Relaxed structures from a DFT study of the gas-phase abstraction Si(CH3)3(N(CH3)2) + CH3 → Si(CH3)3(N(CH2)(CH3)) + CH4

They can include metastable forms and fragments. Learned potentials proposed many of the starting structures.

A free molecule (5 C, 14 H, 1 N and 1 Si atoms, doublet), relaxed in ωB97X-D3(BJ):
21
pbc="F F F"
C 1.634 -0.562 -1.54
H 2.641 -0.287 -1.869
H 1.292 -1.586 -1.691
N 1.091 0.153 -0.482
C 1.667 1.467 -0.243
H 1.22 1.926 0.652
H 1.502 2.149 -1.097
H 2.755 1.389 -0.071
Si -0.472 -0.219 0.215
C -0.368 -0.04 2.074
H 0.386 -0.724 2.495
H -1.342 -0.283 2.531
H -0.108 0.984 2.384
C -0.929 -1.972 -0.229
H -0.163 -2.689 0.106
H -1.071 -2.098 -1.313
H -1.878 -2.237 0.267
C -1.76 0.969 -0.442
H -2.75 0.764 -0.002
H -1.499 2.013 -0.207
H -1.848 0.882 -1.537
